Relaxed structures: R-3m YOF(0001) on R-3m AgScO2(01-12)

7 cells of YOF(0001) on 4 of AgScO2(01-12), with [10-10] along [2-1-10]; the film is strained by −2.4% and −2.5% in the plane and +2.6% along its normal. The learned potential PET-MAD placed the film on the substrate, for up to three pairs of terminations. DFT then relaxed up to 6 Å on each side of the interface, with the rest of the substrate held and the rest of the film rigid, and the same atoms of each slab alone.

The interface (28 Ag, 42 F, 98 O, 28 Sc and 42 Y atoms), relaxed in r2SCAN+rVV10:
238
Lattice="-6.3988 0 0 -3.1994 -12.9208 0 0 0 50.4" pbc="T T F"
O -6.4 -9.298 6.923
O -3.2 -9.298 6.923
O -6.4 -2.837 6.923
O -3.201 -2.837 6.923
Ag -6.4 -11.272 7.503
Ag -3.2 -11.272 7.503
Sc -7.997 -8.239 7.513
Sc -4.798 -8.239 7.513
Ag -6.4 -4.811 7.503
Ag -3.2 -4.811 7.503
Sc -4.798 -1.779 7.513
Sc -1.598 -1.779 7.513
O -6.399 -6.842 7.949
O -3.199 -6.842 7.949
O -6.399 -0.381 7.949
O -3.199 -0.381 7.949
O -7.998 -8.452 9.527
O -4.799 -8.452 9.527
O -4.799 -1.992 9.527
O -1.599 -1.992 9.527
Sc -6.399 -7.164 10.032
Sc -3.2 -7.164 10.032
Sc -6.399 -0.703 10.032
Sc -3.2 -0.703 10.032
Ag -7.997 -10.435 10.109
Ag -4.798 -10.435 10.109
Ag -4.798 -3.974 10.109
Ag -1.599 -3.974 10.109
O -7.997 -12.421 10.644
O -4.798 -12.421 10.644
O -4.798 -5.961 10.644
O -1.599 -5.961 10.644
O -6.399 -7.649 12.103
O -3.199 -7.649 12.103
O -6.399 -1.188 12.103
O -3.199 -1.188 12.103
Sc -7.998 -12.86 12.694
Sc -4.799 -12.86 12.694
Ag -6.399 -9.629 12.694
Ag -3.199 -9.629 12.694
Sc -4.799 -6.399 12.694
Sc -1.6 -6.399 12.694
Ag -6.399 -3.169 12.694
Ag -3.199 -3.169 12.694
O -6.399 -11.61 13.285
O -3.199 -11.61 13.285
O -6.399 -5.149 13.285
O -3.199 -5.149 13.285
O -7.998 -6.857 14.758
O -4.799 -6.857 14.758
O -4.799 -0.396 14.758
O -1.6 -0.396 14.758
Sc -6.399 -12.067 15.349
Sc -3.199 -12.067 15.349
Ag -7.999 -8.837 15.349
Ag -4.799 -8.837 15.349
Sc -6.399 -5.607 15.349
Sc -3.199 -5.607 15.349
Ag -4.799 -2.377 15.349
Ag -1.6 -2.377 15.349
O -7.998 -10.818 15.94
O -4.799 -10.818 15.94
O -4.799 -4.357 15.94
O -1.6 -4.357 15.94
O -6.399 -12.525 17.413
O -3.199 -12.525 17.413
O -6.399 -6.064 17.413
O -3.199 -6.064 17.413
Sc -7.998 -11.275 18.004
Sc -4.799 -11.275 18.004
Ag -6.399 -8.045 18.004
Ag -3.199 -8.045 18.004
Sc -4.799 -4.815 18.004
Sc -1.6 -4.815 18.004
Ag -6.399 -1.584 18.004
Ag -3.199 -1.584 18.004
O -6.399 -10.025 18.595
O -3.199 -10.025 18.595
O -6.399 -3.565 18.595
O -3.199 -3.565 18.595
O -7.995 -11.72 20.052
O -4.814 -11.74 20.056
O -4.782 -5.265 20.055
O -1.604 -5.279 20.063
Ag -8.014 -7.272 20.625
Ag -4.783 -7.253 20.592
Ag -4.806 -0.783 20.592
Ag -1.59 -0.82 20.602
Sc -6.405 -10.473 20.654
Sc -3.21 -10.524 20.666
Sc -6.388 -4.061 20.664
Sc -3.195 -4.035 20.663
O -8.032 -9.25 21.238
O -4.784 -9.223 21.182
O -4.804 -2.752 21.199
O -1.574 -2.81 21.205
O -6.382 -10.863 22.7
O -3.24 -10.909 22.728
O -6.328 -4.424 22.726
O -3.249 -4.412 22.764
Ag -6.359 -12.868 23.046
Ag -6.395 -6.465 23.107
Ag -3.179 -6.472 23.122
Sc -4.808 -9.519 23.229
Sc -1.593 -3.182 23.246
Sc -4.774 -2.97 23.225
Ag -0.034 -0.048 23.162
Sc -8.02 -9.609 23.279
O -3.095 -1.888 23.594
O -6.418 -8.438 23.701
O -3.218 -8.395 23.963
O -6.461 -2.015 23.963
F -7.951 -10.925 25.109
F -1.499 -4.104 25.286
F -4.768 -9.942 25.362
F -4.622 -5.839 25.454
F -4.536 -2.486 25.528
F -1.442 -0.273 25.52
F -7.751 -7.721 25.711
Y -3.498 -7.78 26.372
Y -6.695 -2.207 26.392
Y -3.463 -0.49 26.544
Y -3.577 -11.466 26.6
Y -6.759 -9.583 26.61
Y -6.704 -5.956 26.621
Y -3.536 -4.139 26.673
O -5.598 -0.362 27.02
O -5.572 -7.798 27.147
O -2.398 -2.287 27.147
O -5.769 -11.495 27.181
O -2.539 -9.62 27.172
O -2.467 -5.949 27.178
O -5.722 -4.071 27.178
O -3.559 -11.506 28.84
O -6.706 -2.2 28.846
O -3.53 -0.45 28.836
O -6.75 -9.61 28.867
O -3.517 -7.779 28.903
O -6.719 -5.955 28.867
O -3.538 -4.092 28.891
Y -5.698 -11.489 29.45
Y -5.654 -0.409 29.441
Y -2.49 -9.616 29.453
Y -5.629 -7.786 29.462
Y -2.465 -5.969 29.473
Y -5.682 -4.066 29.459
Y -2.428 -2.25 29.46
F -7.804 -11.488 30.525
F -4.608 -9.658 30.536
F -1.387 -4.089 30.536
F -1.407 -0.395 30.545
F -7.784 -7.788 30.559
F -4.604 -5.926 30.552
F -4.592 -2.243 30.551
F -5.665 -11.478 31.911
F -2.466 -9.632 31.911
F -5.665 -7.786 31.911
F -2.466 -5.94 31.911
F -5.665 -4.095 31.911
F -2.466 -2.249 31.911
F -5.665 -0.403 31.911
Y -7.798 -11.478 32.999
Y -4.599 -9.632 32.999
Y -7.798 -7.786 32.999
Y -4.599 -5.94 32.999
Y -1.4 -4.095 32.999
Y -4.599 -2.249 32.999
Y -1.4 -0.403 32.999
O -3.532 -11.478 33.591
O -6.732 -9.632 33.591
O -3.532 -7.786 33.591
O -6.732 -5.941 33.591
O -3.532 -4.095 33.591
O -6.732 -2.249 33.591
O -3.532 -0.403 33.591
O -7.798 -11.478 35.313
O -4.599 -9.632 35.313
O -7.799 -7.786 35.313
O -4.599 -5.94 35.313
O -1.4 -4.094 35.313
O -4.599 -2.248 35.313
O -1.4 -0.403 35.313
Y -3.532 -11.478 35.906
Y -6.732 -9.632 35.906
Y -3.532 -7.786 35.906
Y -6.732 -5.94 35.906
Y -3.532 -4.095 35.906
Y -6.732 -2.249 35.906
Y -3.532 -0.403 35.906
F -5.665 -11.478 36.993
F -2.466 -9.632 36.993
F -5.665 -7.786 36.993
F -2.466 -5.94 36.993
F -5.665 -4.095 36.993
F -2.466 -2.249 36.993
F -5.665 -0.403 36.993
F -3.533 -11.478 38.351
F -6.732 -9.632 38.351
F -3.533 -7.786 38.351
F -6.732 -5.94 38.351
F -3.533 -4.095 38.351
F -6.732 -2.249 38.351
F -3.532 -0.403 38.351
Y -5.666 -11.477 39.449
Y -2.467 -9.631 39.449
Y -5.666 -7.786 39.449
Y -2.467 -5.94 39.449
Y -5.666 -4.094 39.449
Y -2.467 -2.248 39.449
Y -5.666 -0.402 39.449
O -7.798 -11.477 40.045
O -4.598 -9.632 40.045
O -7.798 -7.786 40.045
O -4.598 -5.94 40.045
O -1.399 -4.094 40.045
O -4.598 -2.248 40.045
O -1.399 -0.402 40.045
O -5.665 -11.478 41.737
O -2.466 -9.632 41.737
O -5.665 -7.786 41.737
O -2.466 -5.941 41.737
O -5.665 -4.095 41.737
O -2.466 -2.249 41.737
O -5.665 -0.403 41.737
Y -7.798 -11.478 42.343
Y -4.598 -9.632 42.343
Y -7.798 -7.786 42.343
Y -4.598 -5.941 42.343
Y -1.399 -4.095 42.343
Y -4.598 -2.249 42.343
Y -1.399 -0.403 42.343
F -3.532 -11.474 43.456
F -6.731 -9.629 43.456
F -3.532 -7.783 43.456
F -6.731 -5.937 43.456
F -3.532 -4.091 43.456
F -6.731 -2.245 43.456
F -3.532 -0.399 43.456

The strained slab of R-3m YOF(0001) alone (42 F, 42 O and 42 Y atoms), relaxed in r2SCAN+rVV10:
126
Lattice="-6.3988 0 0 -3.1994 -12.9208 0 0 0 32" pbc="T T F"
F -7.794 -11.47 7.009
F -4.594 -9.624 7.009
F -7.794 -7.778 7.009
F -4.594 -5.932 7.009
F -1.395 -4.086 7.008
F -4.594 -2.24 7.009
F -1.395 -0.394 7.009
Y -3.529 -11.47 8.122
Y -6.728 -9.624 8.122
Y -3.529 -7.778 8.122
Y -6.728 -5.932 8.122
Y -3.529 -4.086 8.122
Y -6.728 -2.24 8.122
Y -3.529 -0.394 8.122
O -5.661 -11.47 8.725
O -2.461 -9.624 8.724
O -5.661 -7.778 8.724
O -2.461 -5.932 8.724
O -5.661 -4.086 8.724
O -2.461 -2.24 8.724
O -5.661 -0.395 8.724
O -3.529 -11.469 10.412
O -6.729 -9.623 10.412
O -3.529 -7.778 10.412
O -6.729 -5.932 10.412
O -3.529 -4.086 10.412
O -6.729 -2.24 10.412
O -3.529 -0.394 10.412
Y -5.662 -11.469 11.012
Y -2.462 -9.623 11.012
Y -5.661 -7.778 11.012
Y -2.462 -5.932 11.011
Y -5.662 -4.086 11.012
Y -2.462 -2.24 11.011
Y -5.662 -0.394 11.012
F -7.795 -11.469 12.099
F -4.595 -9.623 12.1
F -7.795 -7.777 12.099
F -4.595 -5.931 12.099
F -1.396 -4.086 12.099
F -4.595 -2.24 12.099
F -1.396 -0.394 12.099
F -5.663 -11.471 13.473
F -2.463 -9.626 13.473
F -5.663 -7.78 13.473
F -2.463 -5.934 13.473
F -5.663 -4.088 13.473
F -2.463 -2.242 13.473
F -5.663 -0.396 13.473
Y -7.796 -11.472 14.561
Y -4.596 -9.626 14.561
Y -7.796 -7.78 14.561
Y -4.596 -5.934 14.561
Y -1.397 -4.088 14.561
Y -4.596 -2.242 14.561
Y -1.397 -0.397 14.561
O -3.53 -11.472 15.152
O -6.729 -9.626 15.152
O -3.53 -7.78 15.152
O -6.729 -5.934 15.152
O -3.53 -4.088 15.152
O -6.729 -2.242 15.152
O -3.53 -0.397 15.152
O -7.796 -11.471 16.875
O -4.596 -9.626 16.875
O -7.796 -7.78 16.875
O -4.596 -5.934 16.875
O -1.397 -4.088 16.875
O -4.596 -2.242 16.875
O -1.397 -0.396 16.875
Y -3.53 -11.472 17.467
Y -6.729 -9.626 17.467
Y -3.53 -7.78 17.467
Y -6.729 -5.934 17.467
Y -3.53 -4.088 17.467
Y -6.729 -2.242 17.467
Y -3.53 -0.397 17.467
F -5.662 -11.472 18.555
F -2.463 -9.626 18.555
F -5.662 -7.78 18.555
F -2.463 -5.934 18.555
F -5.662 -4.088 18.555
F -2.463 -2.242 18.555
F -5.662 -0.397 18.555
F -3.53 -11.471 19.913
F -6.729 -9.626 19.913
F -3.53 -7.78 19.913
F -6.729 -5.934 19.913
F -3.53 -4.088 19.913
F -6.729 -2.242 19.913
F -3.53 -0.396 19.913
Y -5.663 -11.471 21.011
Y -2.464 -9.625 21.011
Y -5.663 -7.779 21.011
Y -2.464 -5.933 21.011
Y -5.663 -4.088 21.011
Y -2.464 -2.242 21.011
Y -5.663 -0.396 21.011
O -7.795 -11.471 21.607
O -4.596 -9.625 21.607
O -7.795 -7.779 21.607
O -4.596 -5.934 21.607
O -1.396 -4.088 21.607
O -4.596 -2.242 21.607
O -1.396 -0.396 21.607
O -5.662 -11.472 23.299
O -2.463 -9.626 23.299
O -5.662 -7.78 23.299
O -2.463 -5.934 23.299
O -5.662 -4.088 23.299
O -2.463 -2.242 23.299
O -5.662 -0.397 23.299
Y -7.795 -11.472 23.905
Y -4.596 -9.626 23.905
Y -7.795 -7.78 23.905
Y -4.596 -5.934 23.905
Y -1.396 -4.088 23.905
Y -4.596 -2.242 23.905
Y -1.396 -0.397 23.905
F -3.529 -11.468 25.018
F -6.729 -9.622 25.018
F -3.529 -7.776 25.018
F -6.729 -5.931 25.018
F -3.529 -4.085 25.018
F -6.729 -2.239 25.018
F -3.529 -0.393 25.018
